Relaxed structures from a DFT study of B on Si's site next to N on O's site in SiO2 (P3221)

They can include metastable forms, forms that only their symmetry keeps from distorting, and reference structures, such as a clean host or a free molecule. Many lattices were held, and may come from another functional. Learned potentials proposed many of the starting structures, and made any amorphous part.

A supercell with the defect (1 B, 1 N, 47 O and 23 Si atoms, charge +1, net moment 1 μB), relaxed in r2SCAN:
72
Lattice="0 -8.5203 -5.416 0 8.5203 -5.416 9.8384 0 -5.416" pbc="T T T"
B 8.687 1.905 -13.928
O 8.066 0.754 -13.693
O 6.332 -1.164 -13.264
O 8.892 2.935 -13.11
Si 9.64 -4.187 -12.736
Si 9.774 4.23 -12.612
Si 7.143 0.017 -12.546
O 8.763 -2.998 -12.099
O 6.114 1.093 -11.954
O 8.778 5.292 -11.931
O 5.826 3.705 -11.616
O 3.157 -0.613 -11.405
O 8.143 -0.54 -11.411
Si 8.713 -1.953 -10.866
Si 5.994 2.288 -10.867
Si 3.799 -1.968 -10.813
Si 8.733 6.446 -10.794
O 7.972 -6.009 -10.669
O 5.278 -1.654 -10.242
N 9.056 -6.43 -9.994
O 4.653 2.004 -10.014
O 7.355 2.352 -10.017
O 7.718 -2.534 -9.729
O 1.98 2.313 -9.657
O 2.854 -2.503 -9.617
O 7.735 5.975 -9.616
Si 6.261 -2.24 -9.1
Si 1.374 -2.265 -9.03
Si 3.446 2.032 -8.961
Si 8.584 2.019 -9.033
Si 6.263 6.224 -9.002
O 5.668 -3.617 -8.515
O 0.827 -3.659 -8.438
O 5.714 4.841 -8.379
O 3.334 0.589 -8.254
O 8.266 0.636 -8.264
O 8.675 3.218 -7.954
O 3.837 -5.361 -7.859
O 1.402 -1.154 -7.853
O 6.371 -1.176 -7.895
O 3.733 3.168 -7.85
Si 4.8 -4.2 -7.286
Si 7.294 -0.072 -7.192
Si 4.758 4.247 -7.224
Si 2.331 -0.038 -7.148
O 3.871 -3.087 -6.582
O 1.359 1.12 -6.574
O 1.209 -7.432 -6.476
O 6.287 1.003 -6.509
O 3.892 5.419 -6.543
O 0.702 -4.843 -6.13
O 5.727 3.556 -6.1
O 0.981 3.678 -6.105
O 8.205 -0.697 -6.024
O 3.219 -0.632 -5.942
Si 0.906 -6.255 -5.426
Si 3.789 -2.025 -5.367
Si 6.236 2.191 -5.447
Si 1.329 2.256 -5.419
O 0.343 -1.734 -4.822
O 2.796 2.389 -4.753
O 0.367 6.745 -4.786
O 5.256 -1.783 -4.742
O 0.171 1.867 -4.36
O 2.779 -2.564 -4.218
O 5.339 1.81 -4.16
Si 1.304 -2.258 -3.63
Si 3.808 1.997 -3.557
O 0.698 -3.635 -3.032
O 3.233 0.671 -2.838
O 1.361 -1.137 -2.462
Si 2.242 0.007 -1.743

A supercell with the defect (1 B, 1 N, 47 O and 23 Si atoms, charge +1, net moment 1 μB), relaxed in HSE06:
72
Lattice="0 -8.5203 -5.416 0 8.5203 -5.416 9.8384 0 -5.416" pbc="T T T"
B 8.69 1.914 -13.929
O 8.071 0.769 -13.685
O 6.341 -1.152 -13.275
O 8.906 2.94 -13.118
Si 9.645 -4.189 -12.736
Si 9.782 4.228 -12.607
Si 7.153 0.018 -12.548
O 8.771 -3.009 -12.087
O 6.124 1.082 -11.941
O 8.785 5.275 -11.916
O 5.824 3.687 -11.62
O 3.163 -0.63 -11.419
O 8.15 -0.551 -11.423
Si 8.709 -1.959 -10.865
Si 5.99 2.277 -10.864
Si 3.794 -1.979 -10.814
Si 8.727 6.439 -10.796
O 7.975 -6.027 -10.666
O 5.264 -1.663 -10.234
N 9.045 -6.425 -9.997
O 4.648 1.994 -10.019
O 7.342 2.352 -10.006
O 7.706 -2.535 -9.739
O 1.98 2.323 -9.66
O 2.837 -2.503 -9.627
O 7.718 5.98 -9.628
Si 6.257 -2.236 -9.1
Si 1.366 -2.258 -9.03
Si 3.444 2.039 -8.966
Si 8.578 2.027 -9.033
Si 6.257 6.234 -9.002
O 5.678 -3.606 -8.496
O 0.83 -3.646 -8.426
O 5.718 4.856 -8.368
O 8.264 0.653 -8.254
O 3.326 0.607 -8.249
O 8.679 3.23 -7.965
O 3.841 -5.345 -7.874
O 6.374 -1.159 -7.913
O 1.404 -1.141 -7.865
O 3.743 3.178 -7.867
Si 4.805 -4.202 -7.282
Si 7.298 -0.071 -7.196
Si 2.331 -0.036 -7.151
Si 4.766 4.245 -7.226
O 3.88 -3.099 -6.568
O 1.36 1.108 -6.56
O 1.215 -7.446 -6.457
O 6.293 0.987 -6.494
O 3.899 5.401 -6.531
O 0.703 -4.862 -6.142
O 5.735 3.54 -6.116
O 0.988 3.666 -6.11
O 8.209 -0.714 -6.044
O 3.222 -0.643 -5.959
Si 0.906 -6.261 -5.424
Si 3.783 -2.029 -5.367
Si 1.324 2.248 -5.415
Si 6.235 2.182 -5.449
O 0.328 -1.734 -4.808
O 0.35 6.746 -4.775
O 5.239 -1.778 -4.729
O 2.785 2.38 -4.744
O 0.157 1.872 -4.368
O 2.764 -2.56 -4.228
O 5.333 1.818 -4.167
Si 1.3 -2.249 -3.627
Si 3.807 2.005 -3.557
O 0.703 -3.618 -3.014
O 3.241 0.69 -2.82
O 1.37 -1.119 -2.475
Si 2.25 0.01 -1.741

A supercell with the defect (1 B, 1 N, 47 O and 23 Si atoms, charge +1, net moment 1 μB), relaxed in PBEsol:
72
Lattice="0 -8.5203 -5.416 0 8.5203 -5.416 9.8384 0 -5.416" pbc="T T T"
B 8.68 1.902 -13.935
O 8.056 0.744 -13.711
O 6.322 -1.185 -13.245
O 8.88 2.922 -13.093
Si 9.643 -4.187 -12.74
Si 9.765 4.233 -12.62
Si 7.136 0.015 -12.544
O 8.76 -2.984 -12.116
O 6.092 1.097 -11.967
O 8.762 5.311 -11.955
O 5.839 3.729 -11.613
O 3.159 -0.586 -11.383
O 8.148 -0.519 -11.397
Si 8.725 -1.944 -10.867
Si 5.991 2.296 -10.871
Si 3.811 -1.954 -10.812
Si 8.741 6.452 -10.793
O 7.975 -6.013 -10.689
O 5.304 -1.635 -10.257
N 9.046 -6.414 -9.994
O 4.645 2.014 -10.016
O 7.362 2.353 -10.025
O 7.743 -2.545 -9.717
O 2.881 -2.51 -9.601
O 1.962 2.309 -9.635
O 7.76 5.957 -9.599
Si 6.271 -2.247 -9.103
Si 1.385 -2.27 -9.032
Si 3.439 2.025 -8.952
Si 8.588 2.009 -9.032
Si 6.273 6.211 -9.002
O 0.831 -3.681 -8.463
O 5.664 -3.639 -8.545
O 5.716 4.812 -8.398
O 3.348 0.563 -8.262
O 8.27 0.609 -8.277
O 6.359 -1.198 -7.871
O 8.665 3.206 -7.938
O 3.821 -5.371 -7.838
O 1.39 -1.169 -7.835
O 3.716 3.157 -7.823
Si 4.797 -4.197 -7.292
Si 7.289 -0.075 -7.188
Si 4.753 4.25 -7.223
Si 2.329 -0.041 -7.144
O 3.862 -3.07 -6.602
O 1.351 1.134 -6.595
O 3.885 5.442 -6.564
O 1.183 -7.43 -6.479
O 6.269 1.017 -6.53
O 0.717 -4.823 -6.122
O 5.725 3.58 -6.078
O 0.98 3.703 -6.097
O 8.198 -0.673 -5.994
O 3.216 -0.611 -5.915
Si 0.889 -6.25 -5.415
Si 3.798 -2.02 -5.364
Si 6.228 2.194 -5.443
Si 1.333 2.266 -5.425
O 5.281 -1.775 -4.756
O 0.368 -1.715 -4.837
O 2.813 2.406 -4.769
O 0.391 6.757 -4.803
O 0.186 1.858 -4.352
O 2.802 -2.578 -4.201
O 5.345 1.794 -4.144
Si 1.313 -2.264 -3.631
Si 3.804 1.993 -3.553
O 0.69 -3.656 -3.063
O 3.215 0.656 -2.853
O 1.347 -1.16 -2.437
Si 2.228 0.006 -1.734

A supercell with the defect (1 B, 1 N, 47 O and 23 Si atoms, charge +1, net moment 1 μB), relaxed in RPBE:
72
Lattice="0 -8.5203 -5.416 0 8.5203 -5.416 9.8384 0 -5.416" pbc="T T T"
B 8.69 1.885 -13.931
O 8.114 0.694 -13.72
O 6.3 -1.177 -13.243
O 8.822 2.919 -13.084
Si 9.652 -4.192 -12.734
Si 9.723 4.231 -12.611
Si 7.151 0.009 -12.548
O 8.74 -3.006 -12.103
O 6.124 1.129 -11.995
O 8.723 5.338 -11.978
O 5.821 3.759 -11.583
O 3.173 -0.553 -11.388
O 8.142 -0.528 -11.377
Si 6.036 2.312 -10.872
Si 8.717 -1.961 -10.85
Si 3.807 -1.939 -10.82
Si 8.724 6.477 -10.804
O 7.987 -5.961 -10.665
O 5.309 -1.634 -10.265
O 7.443 2.401 -10.076
N 9.072 -6.413 -9.992
O 4.731 1.974 -9.966
O 7.742 -2.561 -9.684
O 2.019 2.291 -9.666
O 2.873 -2.498 -9.606
O 7.761 5.966 -9.595
Si 6.255 -2.257 -9.091
Si 1.368 -2.256 -9.044
Si 8.617 1.992 -9.036
Si 6.264 6.217 -9.007
Si 3.483 2.001 -8.945
O 0.816 -3.676 -8.481
O 5.641 -3.659 -8.547
O 5.715 4.806 -8.408
O 3.373 0.534 -8.255
O 8.235 0.578 -8.324
O 8.686 3.171 -7.912
O 3.803 -5.402 -7.809
O 1.358 -1.153 -7.84
O 6.313 -1.205 -7.849
O 3.722 3.142 -7.807
Si 4.772 -4.203 -7.282
Si 7.257 -0.065 -7.199
Si 4.748 4.26 -7.22
Si 2.319 -0.038 -7.144
O 3.82 -3.069 -6.613
O 6.255 1.065 -6.561
O 1.349 1.164 -6.619
O 3.859 5.458 -6.584
O 1.175 -7.42 -6.515
O 0.766 -4.799 -6.12
O 5.728 3.626 -6.051
O 0.925 3.717 -6.059
O 8.172 -0.638 -5.988
O 3.182 -0.609 -5.891
Si 0.926 -6.242 -5.431
Si 3.78 -2.025 -5.36
Si 6.234 2.223 -5.442
Si 1.341 2.275 -5.419
O 5.274 -1.766 -4.771
O 0.371 -1.729 -4.833
O 2.837 2.443 -4.789
O 0.384 6.783 -4.826
O 0.241 1.809 -4.311
O 2.805 -2.612 -4.184
O 5.363 1.792 -4.138
Si 1.308 -2.293 -3.62
Si 3.808 1.988 -3.562
O 0.68 -3.693 -3.06
O 3.208 0.626 -2.903
O 1.336 -1.186 -2.419
Si 2.227 0.001 -1.755

A supercell with the defect (1 B, 1 N, 95 O and 47 Si atoms, charge +1, net moment 1 μB), relaxed in r2SCAN:
144
Lattice="-12.2981 4.2602 0 -2.4596 -12.7805 0 7.3788 4.2602 10.8321" pbc="T T T"
Si -11.012 -1.998 0.006
Si -1.119 -1.994 0.014
Si -8.497 2.261 0.041
O -4.283 -10.255 0.168
O -4.619 -1.787 0.639
O -11.946 2.497 0.642
O -6.992 2.473 0.626
O -10.097 -6.625 0.747
O -2.27 -6.028 0.659
O -9.583 -1.74 0.7
N -3.216 -10.693 0.855
O -7.445 -6.136 0.939
O -4.817 -6.723 0.986
O -7.097 -2.556 1.108
O -12.082 -2.536 1.1
O -12.747 -6.184 1.152
O -2.128 -2.449 1.19
O -9.479 1.745 1.225
O -4.434 1.848 1.22
Si -11.283 -6.526 1.822
Si -6.169 -6.533 1.838
Si -1.224 -6.536 1.778
Si -8.526 -2.267 1.803
Si -3.604 -2.244 1.809
Si -10.964 1.976 1.824
Si -5.971 2.014 1.802
B -3.597 -10.889 2.335
O -1.785 -7.927 2.399
O -6.464 0.622 2.445
O -11.449 -7.962 2.53
O -6.447 -7.962 2.537
O 0.763 -3.655 2.452
O -9.063 -3.64 2.456
O -4.09 -3.626 2.477
O -1.667 0.702 2.593
O -10.979 -5.388 2.915
O -8.374 -1.131 2.942
O -3.553 -1.083 2.942
O -5.983 -5.391 2.96
O -1.11 -5.435 2.954
O 1.364 -1.153 2.984
O -5.954 3.141 2.954
O -3.478 -9.824 3.126
Si -7.484 -8.518 3.644
Si -2.591 -8.54 3.649
Si -10.03 -4.266 3.585
Si -5.042 -4.263 3.618
Si -0.185 -4.282 3.606
Si -7.444 0.013 3.59
Si -2.653 -0.005 3.714
Si -9.985 4.224 3.658
O -8.419 -7.327 4.192
O -10.995 -3.13 4.202
O -8.39 1.163 4.219
O 1.374 1.15 4.238
O -3.57 -7.443 4.297
O -1.136 -3.152 4.261
O -5.981 -3.121 4.261
O -3.578 1.151 4.334
O -1.582 -9.106 4.763
O -9.119 -4.883 4.771
O -4.116 -4.909 4.775
O 0.747 -4.893 4.776
O -1.73 -0.671 4.847
O -6.537 -0.604 4.777
O -9.09 3.621 4.848
O -4.171 3.655 4.866
Si -3.617 -6.287 5.442
Si 1.281 -6.287 5.381
Si -8.516 -6.244 5.391
Si -6.044 -1.998 5.42
Si -8.503 2.236 5.424
Si 1.358 2.275 5.41
Si -1.184 -2.067 5.459
Si -3.602 2.288 5.489
O -9.527 -1.818 5.96
O 0.298 -1.813 6.047
O -7.04 2.523 6.044
O 2.831 2.501 6.015
O -2.114 2.561 6.045
O -2.15 -6.052 6.075
O -7.066 -5.977 6.051
O -4.585 -1.778 6.069
O 0.323 -6.787 6.585
O -4.622 -6.746 6.619
O -2.167 -2.579 6.645
O 2.787 -2.562 6.573
O -7.058 -2.483 6.584
O 0.347 1.813 6.579
O -7.025 5.972 6.556
O -4.568 1.789 6.679
Si -6.094 -6.508 7.234
Si -1.134 -6.547 7.233
Si -8.544 -2.255 7.158
Si 1.325 -2.283 7.206
Si -6.063 2.029 7.231
Si -1.12 2.043 7.212
Si 3.813 1.969 7.182
Si -3.627 -2.265 7.275
O -6.611 0.629 7.81
O -1.674 0.646 7.785
O 3.245 0.594 7.79
O -4.172 4.881 7.848
O -1.655 -7.928 7.878
O 0.795 -3.652 7.87
O -9.04 -3.624 7.856
O -4.246 -3.569 7.996
O 3.757 -5.347 8.279
O -6.046 -5.417 8.432
O -1.039 -5.444 8.416
O -3.529 -1.113 8.4
O 1.384 -1.147 8.357
O -6.043 3.122 8.419
O -1.076 3.121 8.415
O 3.893 3.067 8.369
Si -7.611 0.055 8.926
Si 2.356 -8.564 9.003
Si -0.118 -4.278 9.036
Si -2.562 0.038 8.984
Si 2.301 0.03 8.969
Si -5.084 4.265 9.033
Si -5.152 -4.275 9.129
Si -0.141 4.271 9.053
O 3.779 -3.059 9.589
O 1.373 1.194 9.591
O 1.38 -7.457 9.685
O -1.072 -3.183 9.724
O -3.499 1.151 9.674
O -6.013 5.409 9.686
O -1.071 5.432 9.679
O -6.194 -3.215 9.828
O -6.681 -0.603 10.094
O -1.548 -0.591 10.072
O 0.897 -4.892 10.164
O 3.238 -0.541 10.154
O -4.139 3.65 10.19
O 0.785 3.668 10.233
O 5.763 3.658 10.187
O -4.18 -4.879 10.273
Si 1.376 -6.288 10.77
Si -6.464 -1.996 10.829
Si -1.34 -2.011 10.804
Si 3.681 -1.957 10.773
Si 1.302 2.253 10.813
